Relaxed point defects in ScVO4 (I41/a)

Each is one defect in a periodic cell, named by the atoms that it adds and removes. Nearby atoms may have rearranged, and its site needn't be the most stable one. Unless it was free, the lattice is the bulk crystal's, which may come from another functional.

One interstitial Li atom (LiO64Sc16V16, charge +1), loosely relaxed in HSE06:
97
Lattice="-9.7023 0 0 0 -9.7023 0 -4.8512 -4.8512 10.6206" pbc="T T T"
O -1.187 -6.821 0.449
O -3.668 -0.457 0.449
O -6.014 -6.854 0.452
O -8.582 -5.276 0.456
O -3.66 -5.271 0.54
O -5.975 -2.002 0.457
O -1.196 -2.004 0.541
O -8.541 -0.423 0.453
Li -2.427 -3.639 0.838
Sc -9.702 -8.483 1.323
Sc -4.855 -8.497 1.323
V -7.302 -6.086 1.297
V -7.254 -1.192 1.299
V -2.419 -6.113 1.39
Sc -4.999 -3.678 1.382
Sc -9.558 -3.601 1.381
V -2.436 -1.164 1.392
O -1.622 -4.74 2.142
O -3.234 -2.539 2.142
O -6.494 -9.652 2.193
O -1.637 -9.593 2.223
O -3.217 -7.386 2.223
O -8.062 -7.328 2.192
O -6.546 -4.828 2.204
O -8.014 -2.449 2.205
O -4.045 -9.724 3.076
O -8.932 -9.636 3.112
O -10.512 -7.257 3.077
O -5.625 -7.344 3.112
O -8.927 -4.762 3.131
O -4.072 -4.837 3.129
O -5.631 -2.514 3.13
O -10.488 -2.44 3.129
V -9.703 -10.889 4.006
V -4.861 -10.936 3.989
Sc -7.278 -8.49 3.981
Sc -2.427 -8.49 3.999
V -4.854 -6.091 4.006
V -9.696 -6.044 3.99
Sc -7.279 -3.639 4.027
Sc -2.428 -3.638 4.008
O -6.122 -10.137 4.836
O -8.433 -6.841 4.836
O -8.444 -11.701 4.862
O -3.588 -11.709 4.854
O -10.985 -10.126 4.867
O -3.571 -6.852 4.866
O -10.968 -5.269 4.854
O -6.112 -5.278 4.862
O -8.463 -9.286 5.732
O -6.094 -7.693 5.731
O -3.615 -9.279 5.766
O -10.942 -7.699 5.765
O -8.435 -4.427 5.761
O -3.574 -4.413 5.78
O -10.983 -2.863 5.779
O -6.121 -2.85 5.761
Sc -12.139 -10.922 6.64
Sc -7.304 -10.939 6.62
V -9.709 -8.519 6.633
V -4.847 -8.458 6.634
Sc -12.118 -6.056 6.64
Sc -7.251 -6.039 6.62
V -9.715 -3.661 6.629
V -4.841 -3.613 6.63
O -8.941 -12.121 7.513
O -4.092 -12.037 7.508
O -10.518 -9.767 7.503
O -5.705 -9.679 7.518
O -8.851 -7.298 7.518
O -4.036 -7.21 7.502
O -10.463 -4.94 7.508
O -5.615 -4.855 7.514
O -8.115 -9.845 8.337
O -6.44 -7.133 8.335
O -11.361 -12.088 8.434
O -6.509 -12.067 8.427
O -12.938 -9.736 8.423
O -11.32 -7.241 8.423
O -12.897 -4.89 8.435
O -8.046 -4.911 8.429
V -7.278 -8.489 9.03
V -12.128 -13.34 9.322
V -7.277 -13.34 9.292
Sc -9.711 -10.942 9.276
Sc -4.879 -10.897 9.277
V -12.129 -8.489 9.287
Sc -9.677 -6.08 9.277
Sc -4.845 -6.036 9.277
O -6.102 -9.197 10.057
O -8.453 -7.781 10.055
O -10.857 -14.14 10.177
O -6.011 -14.116 10.173
O -8.542 -12.563 10.174
O -13.398 -12.539 10.179
O -10.88 -9.286 10.175
O -13.378 -7.691 10.176

One interstitial Li atom (LiO64Sc16V16, atomic moments summing to 0.9 μB), loosely relaxed in HSE06:
97
Lattice="-9.7023 0 0 0 -9.7023 0 -4.8512 -4.8512 10.6206" pbc="T T T"
O -6.006 -6.86 0.462
O -1.181 -6.841 0.474
O -8.551 -5.283 0.455
O -3.661 -5.286 0.531
O -6.006 -1.994 0.455
O -1.196 -1.99 0.533
O -8.551 -0.416 0.463
O -3.674 -0.436 0.474
Li -2.427 -3.636 0.764
Sc -9.699 -8.478 1.321
Sc -4.857 -8.5 1.321
V -7.282 -6.079 1.31
Sc -9.599 -3.641 1.307
Sc -4.958 -3.638 1.307
V -7.275 -1.197 1.311
V -2.423 -6.108 1.386
V -2.433 -1.168 1.387
O -6.497 -9.655 2.202
O -1.635 -9.599 2.224
O -3.219 -7.38 2.224
O -8.058 -7.324 2.202
O -6.521 -4.815 2.196
O -1.642 -4.739 2.153
O -8.037 -2.46 2.197
O -3.213 -2.538 2.153
O -4.049 -9.715 3.092
O -8.931 -9.637 3.119
O -10.506 -7.265 3.094
O -5.625 -7.344 3.12
O -8.927 -4.778 3.114
O -4.067 -4.833 3.117
O -5.63 -2.499 3.114
O -10.492 -2.443 3.117
V -9.713 -10.897 3.999
V -4.875 -10.93 3.993
Sc -7.278 -8.489 3.988
Sc -2.427 -8.488 4.002
V -4.843 -6.083 3.999
V -9.682 -6.048 3.995
Sc -7.278 -3.639 4.008
Sc -2.427 -3.639 3.999
O -6.135 -10.133 4.843
O -8.42 -6.846 4.843
O -8.458 -11.706 4.858
O -3.601 -11.711 4.853
O -10.998 -10.13 4.858
O -3.557 -6.847 4.859
O -10.955 -5.266 4.855
O -6.098 -5.273 4.858
O -8.471 -9.29 5.74
O -6.086 -7.691 5.741
O -8.423 -4.439 5.747
O -6.134 -2.839 5.748
O -3.631 -9.277 5.774
O -10.926 -7.701 5.774
O -3.567 -4.412 5.769
O -10.992 -2.864 5.769
Sc -12.151 -10.928 6.643
Sc -12.108 -6.05 6.642
V -9.718 -3.682 6.605
V -4.839 -3.594 6.607
Sc -7.331 -10.934 6.653
V -9.704 -8.526 6.657
V -4.852 -8.452 6.658
Sc -7.226 -6.045 6.653
O -8.951 -12.155 7.503
O -4.103 -12.026 7.493
O -10.541 -9.778 7.492
O -5.742 -9.658 7.537
O -8.814 -7.32 7.537
O -4.015 -7.2 7.493
O -10.452 -4.951 7.493
O -5.605 -4.824 7.505
O -11.371 -12.09 8.431
O -6.511 -12.068 8.431
O -8.154 -9.913 8.358
O -12.959 -9.724 8.41
O -11.3 -7.254 8.41
O -6.401 -7.066 8.36
O -12.887 -4.889 8.431
O -8.043 -4.912 8.432
V -7.278 -8.49 8.976
V -12.129 -13.34 9.329
V -7.278 -13.34 9.292
Sc -9.699 -10.939 9.271
Sc -4.923 -10.835 9.316
V -12.129 -8.489 9.275
Sc -9.633 -6.143 9.317
Sc -4.856 -6.039 9.272
O -6.015 -9.217 10.117
O -8.539 -7.76 10.117
O -10.855 -14.137 10.181
O -6.014 -14.115 10.176
O -8.542 -12.566 10.175
O -13.402 -12.542 10.181
O -10.895 -9.3 10.164
O -13.362 -7.677 10.165

One interstitial Ag atom (AgO64Sc16V16, charge +1), loosely relaxed in r2SCAN:
97
Lattice="-9.7023 0 0 0 -9.7023 0 -4.8512 -4.8512 10.6206" pbc="T T T"
O -6.325 -1.929 0.08
O -1.066 -6.874 0.445
O -3.461 -5.463 0.366
O -8.455 -5.239 0.431
O -1.118 -2.029 0.399
O -8.76 -0.404 0.366
O -3.714 -0.427 0.389
O -5.966 -6.762 0.508
Sc -4.675 -4.14 1.179
V -2.382 -1.245 1.246
V -7.447 -1.131 1.181
Sc -9.72 -8.496 1.316
Sc -4.879 -8.418 1.265
Sc -9.659 -3.637 1.299
V -2.271 -6.184 1.431
V -7.266 -6.03 1.391
Ag -5.031 -1.697 1.767
O -6.602 -9.579 2.078
O -7.993 -2.445 2.137
O -1.657 -9.708 2.177
O -3.227 -7.445 2.168
O -8.123 -7.295 2.217
O -1.541 -4.815 2.219
O -6.433 -4.726 2.221
O -3.019 -2.575 2.195
O -10.596 -7.305 3.004
O -3.98 -4.914 3.05
O -8.936 -9.638 3.064
O -5.689 -7.299 3.093
O -8.844 -4.785 3.059
O -10.374 -2.511 3.131
O -4.123 -9.634 3.18
O -5.616 -2.422 3.626
V -9.725 -6.045 3.882
V -9.654 -10.916 4.003
Sc -7.331 -8.473 3.979
Sc -2.441 -8.534 3.963
V -4.884 -6.071 4
Sc -2.363 -3.653 3.992
Sc -7.283 -3.622 4.027
V -4.737 -10.799 4.336
O -10.955 -10.15 4.849
O -8.531 -6.849 4.816
O -10.973 -5.313 4.815
O -3.4 -11.755 4.941
O -8.326 -11.655 4.852
O -3.656 -6.95 4.856
O -6.133 -5.24 4.861
O -6.123 -9.979 5.034
O -3.659 -9.432 5.706
O -8.474 -9.256 5.712
O -11.045 -7.745 5.696
O -3.623 -4.482 5.717
O -8.455 -4.423 5.724
O -6.228 -7.634 5.753
O -10.854 -2.887 5.755
O -6.066 -2.821 5.937
V -4.937 -8.511 6.541
V -9.753 -8.491 6.586
Sc -12.183 -6.118 6.584
Sc -7.332 -6.058 6.632
Sc -12.06 -10.95 6.652
Sc -7.272 -10.875 6.674
V -9.667 -3.682 6.697
V -4.812 -3.683 6.715
O -4.141 -7.284 7.427
O -8.835 -12.083 7.516
O -10.443 -9.806 7.461
O -8.969 -7.22 7.475
O -10.58 -4.961 7.485
O -5.714 -4.928 7.54
O -3.973 -12.132 7.593
O -5.618 -9.713 7.565
O -11.389 -7.326 8.271
O -8.176 -4.889 8.31
O -11.262 -12.082 8.361
O -12.843 -9.775 8.433
O -8.056 -9.743 8.395
O -6.57 -7.214 8.422
O -12.99 -4.956 8.356
O -6.456 -12.024 8.477
V -12.179 -13.335 9.18
V -7.321 -13.338 9.212
Sc -9.671 -10.957 9.2
Sc -9.765 -6.078 9.159
Sc -4.921 -6.092 9.218
Sc -4.798 -10.897 9.286
V -12.108 -8.49 9.318
V -7.257 -8.519 9.319
O -10.934 -14.057 10.109
O -8.602 -12.612 10.107
O -10.744 -9.298 10.116
O -13.463 -7.716 10.093
O -6.138 -14.149 10.153
O -13.346 -12.548 10.168
O -5.949 -9.283 10.164
O -8.548 -7.763 10.217

One interstitial Ag atom (AgO64Sc16V16, charge +3), loosely relaxed in r2SCAN:
97
Lattice="-9.7023 0 0 0 -9.7023 0 -4.8512 -4.8512 10.6206" pbc="T T T"
O -6.084 -7.011 0.397
O -8.476 -0.285 0.399
O -1.295 -6.785 0.484
O -3.799 -5.537 0.527
O -8.684 -5.213 0.454
O -5.88 -2.082 0.455
O -1.061 -1.761 0.526
O -3.565 -0.511 0.488
Ag -2.422 -3.649 0.748
V -7.377 -6.131 1.193
V -7.183 -1.164 1.197
Sc -4.861 -8.577 1.307
Sc -9.697 -8.421 1.307
Sc -5.129 -3.792 1.427
Sc -9.426 -3.505 1.431
V -2.518 -6.21 1.506
V -2.34 -1.087 1.506
O -6.454 -9.699 2.213
O -1.605 -9.447 2.249
O -8.103 -7.299 2.212
O -6.606 -4.937 2.199
O -1.537 -4.693 2.161
O -3.307 -2.61 2.163
O -7.951 -2.358 2.205
O -3.252 -7.553 2.251
O -3.979 -4.984 3.05
O -10.573 -2.314 3.05
O -3.964 -9.881 3.058
O -8.947 -9.586 3.101
O -5.61 -7.413 3.102
O -10.594 -7.122 3.057
O -8.936 -4.68 3.156
O -5.619 -2.621 3.153
V -4.898 -10.993 4.008
V -9.713 -10.836 4.012
Sc -7.281 -8.498 3.967
V -4.841 -6.163 4.012
V -9.663 -6.009 4.008
Sc -2.43 -8.502 4.062
Sc -7.277 -3.648 4.05
Sc -2.425 -3.649 4.082
O -8.498 -11.755 4.846
O -6.163 -10.142 4.813
O -8.4 -6.859 4.818
O -6.059 -5.248 4.844
O -3.63 -11.774 4.91
O -11.036 -10.122 4.886
O -3.523 -6.881 4.89
O -10.926 -5.229 4.917
O -8.533 -9.356 5.667
O -6.032 -7.65 5.668
O -8.406 -4.462 5.738
O -6.146 -2.836 5.735
O -3.662 -9.301 5.77
O -10.897 -7.702 5.769
O -3.54 -4.453 5.772
O -11.014 -2.845 5.771
Sc -7.335 -10.987 6.574
Sc -12.182 -10.94 6.645
Sc -12.081 -6.064 6.649
Sc -7.213 -6.016 6.576
V -9.733 -3.707 6.584
V -4.82 -3.59 6.584
V -9.725 -8.595 6.656
V -4.837 -8.406 6.66
O -8.958 -12.2 7.516
O -4.126 -12.014 7.516
O -10.588 -9.837 7.522
O -5.84 -9.605 7.49
O -8.695 -7.411 7.491
O -3.965 -7.171 7.53
O -10.431 -4.986 7.517
O -5.598 -4.799 7.516
O -8.216 -9.887 8.228
O -6.339 -7.111 8.233
O -11.391 -12.166 8.448
O -6.559 -11.992 8.404
O -13.029 -9.7 8.404
O -11.217 -7.303 8.4
O -8 -5.008 8.404
O -12.868 -4.832 8.452
V -7.3 -8.485 8.716
V -7.279 -13.352 9.225
Sc -9.75 -11.048 9.272
Sc -4.912 -10.914 9.264
V -12.129 -8.499 9.273
Sc -9.654 -6.067 9.266
Sc -4.807 -5.956 9.271
V -12.131 -13.347 9.441
O -6.131 -9.202 9.888
O -8.443 -7.791 9.903
O -5.961 -14.006 10.129
O -8.598 -12.698 10.128
O -10.84 -14.283 10.231
O -13.424 -12.415 10.229
O -10.955 -9.397 10.203
O -13.302 -7.603 10.207

One interstitial Ag atom (AgO64Sc16V16, charge +2, atomic moments summing to 0.9 μB), loosely relaxed in r2SCAN:
97
Lattice="-9.7023 0 0 0 -9.7023 0 -4.8512 -4.8512 10.6206" pbc="T T T"
O -6.236 -1.981 0.204
O -1.098 -6.897 0.436
O -3.515 -5.465 0.363
O -8.48 -5.269 0.427
O -1.033 -2.046 0.404
O -8.724 -0.411 0.375
O -3.794 -0.428 0.425
O -6.001 -6.763 0.476
Sc -4.729 -4.11 1.136
V -7.43 -1.15 1.205
V -2.284 -1.179 1.164
Sc -9.688 -8.477 1.321
Sc -4.912 -8.35 1.265
Sc -9.646 -3.662 1.315
V -2.298 -6.168 1.407
V -7.281 -6.03 1.392
Ag -4.865 -1.577 1.805
O -6.56 -9.606 2.095
O -1.637 -9.681 2.164
O -3.228 -7.425 2.178
O -8.106 -7.319 2.217
O -1.565 -4.808 2.204
O -6.45 -4.713 2.195
O -2.956 -2.452 2.185
O -7.996 -2.448 2.165
O -10.569 -7.305 3.016
O -4.001 -4.859 3.034
O -8.923 -9.652 3.062
O -5.689 -7.274 3.076
O -8.839 -4.802 3.055
O -10.371 -2.52 3.134
O -4.119 -9.603 3.251
O -5.588 -2.404 3.511
V -9.715 -6.049 3.901
V -9.661 -10.918 4.006
Sc -7.334 -8.466 3.984
Sc -2.42 -8.497 3.986
V -4.866 -6.05 3.985
Sc -7.273 -3.61 4.016
Sc -2.359 -3.649 3.993
V -4.749 -10.772 4.37
O -10.975 -10.145 4.831
O -8.512 -6.851 4.829
O -10.969 -5.304 4.815
O -3.431 -11.761 4.95
O -8.344 -11.666 4.863
O -3.647 -6.933 4.853
O -6.119 -5.238 4.854
O -6.165 -10.006 5.022
O -3.69 -9.435 5.73
O -8.486 -9.264 5.71
O -11.041 -7.737 5.712
O -3.616 -4.484 5.715
O -8.445 -4.427 5.723
O -10.868 -2.88 5.745
O -6.209 -7.648 5.752
O -6.057 -2.799 5.857
V -9.751 -8.498 6.597
V -4.942 -8.506 6.583
Sc -12.177 -6.11 6.588
Sc -7.327 -6.064 6.63
Sc -12.074 -10.958 6.652
Sc -7.294 -10.891 6.673
V -9.676 -3.688 6.674
V -4.824 -3.677 6.679
O -8.849 -12.105 7.521
O -10.464 -9.809 7.463
O -4.124 -7.281 7.456
O -8.96 -7.235 7.487
O -10.57 -4.961 7.477
O -5.715 -4.901 7.541
O -3.999 -12.14 7.576
O -5.654 -9.721 7.572
O -11.384 -7.304 8.307
O -8.177 -4.918 8.326
O -11.289 -12.094 8.36
O -12.876 -9.785 8.418
O -8.076 -9.755 8.393
O -6.549 -7.216 8.417
O -12.977 -4.969 8.356
O -6.461 -12.062 8.461
V -7.332 -13.36 9.207
V -12.189 -13.347 9.186
Sc -9.684 -10.972 9.186
Sc -9.781 -6.085 9.155
Sc -4.89 -6.106 9.21
Sc -4.824 -10.916 9.28
V -12.115 -8.517 9.295
V -7.256 -8.527 9.297
O -10.952 -14.084 10.118
O -8.605 -12.637 10.108
O -10.756 -9.318 10.088
O -13.413 -7.723 10.122
O -6.224 -14.245 10.202
O -13.386 -12.572 10.157
O -5.968 -9.291 10.166
O -8.516 -7.748 10.226

One interstitial Ag atom (AgO64Sc16V16, charge +3), relaxed in HSE06:
97
Lattice="-9.7023 0 0 0 -9.7023 0 -4.8512 -4.8512 10.6206" pbc="T T T"
O -6.07 -6.945 0.411
O -8.49 -0.352 0.414
O -1.28 -6.81 0.485
O -3.762 -5.547 0.521
O -8.654 -5.262 0.462
O -5.905 -2.035 0.461
O -1.097 -1.748 0.522
O -3.579 -0.485 0.485
Ag -2.424 -3.648 0.761
V -7.359 -6.132 1.232
V -7.199 -1.165 1.233
Sc -9.679 -8.457 1.3
Sc -4.88 -8.541 1.299
V -2.499 -6.226 1.47
Sc -5.143 -3.745 1.451
Sc -9.411 -3.552 1.456
V -2.359 -1.067 1.47
O -1.554 -4.703 2.148
O -3.295 -2.595 2.147
O -6.475 -9.675 2.197
O -1.611 -9.464 2.238
O -3.244 -7.533 2.237
O -8.082 -7.324 2.197
O -6.61 -4.912 2.2
O -7.946 -2.383 2.204
O -3.994 -9.853 3.06
O -8.946 -9.61 3.112
O -5.612 -7.389 3.109
O -10.561 -7.148 3.063
O -4.021 -4.948 3.065
O -10.533 -2.349 3.068
O -8.933 -4.704 3.168
O -5.621 -2.595 3.167
V -4.876 -10.98 4.005
V -9.707 -10.858 4.006
Sc -7.279 -8.5 3.984
V -4.849 -6.141 4.003
V -9.681 -6.02 4.008
Sc -2.428 -8.5 4.055
Sc -7.277 -3.647 4.074
Sc -2.426 -3.648 4.088
O -8.476 -11.725 4.848
O -6.134 -10.153 4.818
O -8.426 -6.849 4.824
O -6.078 -5.276 4.846
O -3.602 -11.744 4.883
O -11.011 -10.128 4.869
O -3.548 -6.872 4.869
O -10.952 -5.255 4.888
O -8.493 -9.315 5.694
O -6.069 -7.688 5.693
O -3.645 -9.29 5.77
O -10.917 -7.712 5.773
O -8.419 -4.442 5.757
O -3.559 -4.435 5.774
O -10.996 -2.862 5.773
O -6.136 -2.857 5.757
Sc -7.319 -10.978 6.583
Sc -12.159 -10.932 6.633
V -9.719 -8.578 6.635
V -4.841 -8.423 6.636
Sc -12.101 -6.069 6.635
Sc -7.237 -6.023 6.585
V -9.727 -3.693 6.604
V -4.829 -3.605 6.606
O -8.966 -12.177 7.508
O -4.115 -12.024 7.5
O -10.546 -9.819 7.497
O -5.783 -9.618 7.515
O -8.77 -7.389 7.519
O -4.01 -7.186 7.499
O -10.443 -4.977 7.5
O -5.591 -4.825 7.511
O -8.172 -9.88 8.246
O -6.385 -7.121 8.246
O -11.386 -12.153 8.441
O -6.544 -12.021 8.404
O -12.97 -9.728 8.418
O -11.288 -7.273 8.418
O -8.014 -4.98 8.404
O -12.875 -4.849 8.444
V -7.286 -8.496 8.76
V -7.279 -13.351 9.233
Sc -4.878 -10.932 9.239
Sc -9.684 -6.064 9.238
Sc -9.745 -11.022 9.269
V -12.13 -8.5 9.284
Sc -4.815 -5.981 9.269
V -12.131 -13.351 9.389
O -6.146 -9.217 9.915
O -8.416 -7.78 9.921
O -5.976 -14.022 10.121
O -8.585 -12.679 10.118
O -10.843 -14.224 10.197
O -13.42 -12.478 10.196
O -10.912 -9.331 10.191
O -13.346 -7.667 10.194

One interstitial Ag atom (AgO64Sc16V16, charge +2, atomic moments summing to 0.9 μB), relaxed in HSE06:
97
Lattice="-9.7023 0 0 0 -9.7023 0 -4.8512 -4.8512 10.6206" pbc="T T T"
O -6.243 -1.951 0.207
O -3.539 -5.481 0.371
O -8.506 -5.293 0.44
O -1.033 -2.033 0.421
O -8.705 -0.417 0.391
O -3.77 -0.438 0.429
O -1.099 -6.887 0.456
O -6.006 -6.757 0.484
Sc -4.768 -4.141 1.12
V -7.423 -1.152 1.22
V -2.268 -1.171 1.183
Sc -9.674 -8.47 1.327
Sc -4.907 -8.336 1.261
Sc -9.657 -3.671 1.315
V -2.309 -6.161 1.392
V -7.294 -6.037 1.376
Ag -4.841 -1.584 1.782
O -6.549 -9.618 2.09
O -1.628 -9.671 2.157
O -3.202 -7.42 2.173
O -8.077 -7.325 2.209
O -1.598 -4.81 2.19
O -6.483 -4.732 2.183
O -7.997 -2.447 2.154
O -2.939 -2.414 2.204
O -10.531 -7.309 3.045
O -4.035 -4.848 3.037
O -8.919 -9.654 3.075
O -5.657 -7.288 3.092
O -8.869 -4.803 3.069
O -10.369 -2.512 3.138
O -4.113 -9.621 3.269
O -5.584 -2.389 3.492
V -9.708 -6.049 3.921
V -9.661 -10.919 3.996
Sc -7.328 -8.467 3.993
Sc -2.409 -8.484 4
V -4.861 -6.052 3.98
Sc -7.269 -3.613 4.016
Sc -2.371 -3.648 4.001
V -4.754 -10.771 4.359
O -10.964 -10.155 4.819
O -3.625 -6.894 4.841
O -8.495 -6.835 4.827
O -10.966 -5.305 4.81
O -6.114 -5.256 4.838
O -8.358 -11.664 4.854
O -3.446 -11.743 4.954
O -6.167 -10.03 5.015
O -3.694 -9.406 5.733
O -8.487 -9.247 5.723
O -11.027 -7.741 5.722
O -3.611 -4.458 5.732
O -8.44 -4.417 5.734
O -6.195 -7.666 5.769
O -10.882 -2.895 5.751
O -6.071 -2.829 5.859
Sc -12.086 -10.956 6.649
V -9.745 -8.497 6.6
V -4.938 -8.508 6.599
Sc -12.173 -6.097 6.59
Sc -7.314 -6.064 6.638
Sc -7.302 -10.9 6.669
V -9.681 -3.685 6.654
V -4.831 -3.674 6.675
O -8.881 -12.102 7.501
O -10.465 -9.802 7.451
O -4.13 -7.281 7.451
O -8.966 -7.237 7.484
O -10.542 -4.958 7.465
O -5.679 -4.918 7.525
O -4.036 -12.13 7.562
O -5.645 -9.731 7.561
O -11.394 -7.299 8.314
O -8.146 -4.924 8.342
O -11.321 -12.085 8.367
O -12.879 -9.778 8.416
O -8.069 -9.761 8.393
O -6.549 -7.227 8.434
O -12.95 -4.963 8.374
O -6.487 -12.079 8.468
Sc -9.776 -6.083 9.145
V -7.333 -13.367 9.226
V -12.182 -13.346 9.199
Sc -9.695 -10.974 9.165
Sc -4.881 -6.101 9.213
Sc -4.836 -10.925 9.272
V -12.126 -8.513 9.276
V -7.266 -8.532 9.294
O -10.938 -14.059 10.106
O -13.388 -12.582 10.147
O -8.608 -12.642 10.1
O -10.785 -9.317 10.076
O -13.412 -7.744 10.108
O -6.204 -14.224 10.193
O -5.99 -9.289 10.158
O -8.52 -7.779 10.219

One interstitial Ag atom (AgO64Sc16V16, charge +1), relaxed in HSE06:
97
Lattice="-9.7023 0 0 0 -9.7023 0 -4.8512 -4.8512 10.6206" pbc="T T T"
O -6.349 -1.88 0.073
O -3.488 -5.484 0.375
O -8.487 -5.265 0.442
O -1.122 -2.013 0.414
O -8.755 -0.407 0.387
O -3.674 -0.428 0.396
O -1.065 -6.87 0.463
O -5.967 -6.76 0.507
Sc -4.705 -4.178 1.17
V -7.448 -1.128 1.193
Sc -9.708 -8.487 1.33
Sc -4.863 -8.409 1.262
Sc -9.672 -3.645 1.294
V -2.37 -1.241 1.27
V -2.281 -6.181 1.411
V -7.275 -6.039 1.365
Ag -5.016 -1.709 1.729
O -6.586 -9.593 2.068
O -7.994 -2.444 2.126
O -1.648 -9.704 2.178
O -3.197 -7.441 2.17
O -8.083 -7.301 2.206
O -1.578 -4.826 2.204
O -6.469 -4.747 2.204
O -3.012 -2.555 2.21
O -10.55 -7.314 3.033
O -8.924 -9.64 3.077
O -5.653 -7.313 3.111
O -4.024 -4.9 3.061
O -8.881 -4.783 3.077
O -10.376 -2.505 3.127
O -4.119 -9.656 3.192
O -5.612 -2.414 3.617
V -9.721 -6.046 3.905
V -9.657 -10.919 3.985
Sc -7.322 -8.473 3.986
Sc -2.43 -8.527 3.976
V -4.878 -6.079 4.004
Sc -7.287 -3.632 4.023
Sc -2.383 -3.649 3.997
V -4.751 -10.805 4.321
O -8.35 -11.656 4.842
O -10.944 -10.164 4.833
O -3.631 -6.913 4.85
O -8.51 -6.828 4.812
O -10.974 -5.314 4.812
O -6.13 -5.257 4.849
O -3.418 -11.735 4.948
O -6.13 -10.006 5.023
O -3.66 -9.398 5.713
O -8.474 -9.236 5.726
O -11.024 -7.75 5.708
O -3.619 -4.459 5.737
O -8.448 -4.411 5.738
O -6.207 -7.649 5.765
O -10.872 -2.903 5.756
O -6.082 -2.847 5.938
Sc -12.075 -10.944 6.647
V -9.745 -8.489 6.595
V -4.929 -8.51 6.561
Sc -12.174 -6.105 6.589
Sc -7.315 -6.056 6.641
Sc -7.282 -10.883 6.672
V -9.675 -3.677 6.673
V -4.822 -3.676 6.709
O -4.143 -7.284 7.428
O -8.87 -12.082 7.498
O -10.446 -9.797 7.451
O -8.971 -7.219 7.476
O -10.545 -4.956 7.474
O -5.673 -4.939 7.531
O -4.012 -12.122 7.579
O -5.615 -9.717 7.555
O -11.401 -7.324 8.279
O -8.136 -4.9 8.33
O -11.297 -12.068 8.362
O -12.848 -9.767 8.433
O -8.053 -9.748 8.393
O -6.564 -7.22 8.435
O -12.951 -4.955 8.381
O -6.485 -12.034 8.48
V -12.166 -13.331 9.191
V -7.315 -13.345 9.23
Sc -9.685 -10.961 9.18
Sc -9.753 -6.069 9.151
Sc -4.909 -6.084 9.228
Sc -4.813 -10.905 9.277
V -12.121 -8.487 9.302
V -7.265 -8.52 9.307
O -6.114 -14.121 10.142
O -10.91 -14.026 10.094
O -8.597 -12.618 10.103
O -10.775 -9.29 10.112
O -13.467 -7.737 10.081
O -13.343 -12.558 10.155
O -5.979 -9.284 10.158
O -8.547 -7.79 10.206

One interstitial Zn atom (O64Sc16V16Zn), relaxed in r2SCAN:
97
Lattice="-9.7023 0 0 0 -9.7023 0 -4.8512 -4.8512 10.6206" pbc="T T T"
O -6.013 -6.916 0.441
O -8.539 -0.362 0.442
O -1.186 -6.83 0.455
O -8.623 -5.233 0.459
O -5.939 -2.044 0.457
O -3.666 -0.449 0.457
O -3.693 -5.312 0.57
O -1.168 -1.966 0.576
Zn -2.434 -3.636 0.693
Sc -9.698 -8.454 1.317
Sc -4.854 -8.525 1.316
V -7.327 -6.103 1.254
V -7.232 -1.178 1.261
Sc -5.056 -3.723 1.404
Sc -9.51 -3.556 1.403
V -2.413 -6.176 1.468
V -2.444 -1.099 1.479
O -6.462 -9.665 2.211
O -8.085 -7.321 2.207
O -6.563 -4.865 2.219
O -1.598 -4.719 2.171
O -3.267 -2.562 2.172
O -8.003 -2.418 2.221
O -1.59 -9.516 2.262
O -3.259 -7.456 2.262
O -3.984 -9.791 3.057
O -8.915 -9.616 3.114
O -5.634 -7.37 3.115
O -10.562 -7.189 3.06
O -4.054 -4.875 3.134
O -8.922 -4.727 3.145
O -5.644 -2.556 3.141
O -10.513 -2.4 3.137
V -4.874 -10.958 3.994
V -9.699 -10.859 4.029
Sc -7.274 -8.493 3.977
Sc -2.427 -8.489 4.022
V -4.855 -6.121 4.028
V -9.684 -6.027 4.006
Sc -7.282 -3.645 4.033
Sc -2.428 -3.637 4.024
O -6.14 -10.128 4.829
O -8.411 -6.861 4.825
O -8.46 -11.743 4.879
O -3.607 -11.742 4.89
O -11.001 -10.098 4.902
O -3.55 -6.871 4.899
O -10.955 -5.226 4.894
O -6.101 -5.248 4.876
O -8.49 -9.333 5.696
O -10.921 -7.663 5.75
O -6.06 -7.651 5.699
O -8.422 -4.463 5.746
O -6.133 -2.826 5.746
O -3.631 -9.303 5.755
O -3.558 -4.43 5.784
O -11.008 -2.839 5.784
Sc -7.331 -10.949 6.611
V -9.727 -8.553 6.635
V -4.827 -8.423 6.644
Sc -7.219 -6.029 6.617
V -9.728 -3.688 6.603
V -4.831 -3.583 6.614
Sc -12.159 -10.922 6.654
Sc -12.097 -6.046 6.656
O -8.944 -12.182 7.526
O -4.102 -12.006 7.522
O -10.573 -9.787 7.528
O -5.816 -9.608 7.486
O -8.738 -7.371 7.481
O -3.981 -7.181 7.526
O -10.454 -4.961 7.521
O -5.613 -4.801 7.53
O -8.186 -9.929 8.295
O -6.365 -7.059 8.293
O -11.363 -12.099 8.443
O -6.513 -12.037 8.416
O -13.012 -9.703 8.399
O -11.249 -7.266 8.4
O -12.897 -4.869 8.443
O -8.039 -4.946 8.421
V -7.277 -8.493 8.78
V -7.275 -13.342 9.273
Sc -9.717 -10.963 9.295
Sc -4.92 -10.857 9.297
V -12.129 -8.486 9.276
Sc -9.635 -6.12 9.298
Sc -4.838 -6.013 9.294
V -12.126 -13.337 9.369
O -8.502 -7.787 9.95
O -6.058 -9.194 9.958
O -10.857 -14.205 10.208
O -5.999 -14.1 10.174
O -8.549 -12.579 10.174
O -13.394 -12.47 10.212
O -10.929 -9.348 10.199
O -13.334 -7.633 10.199
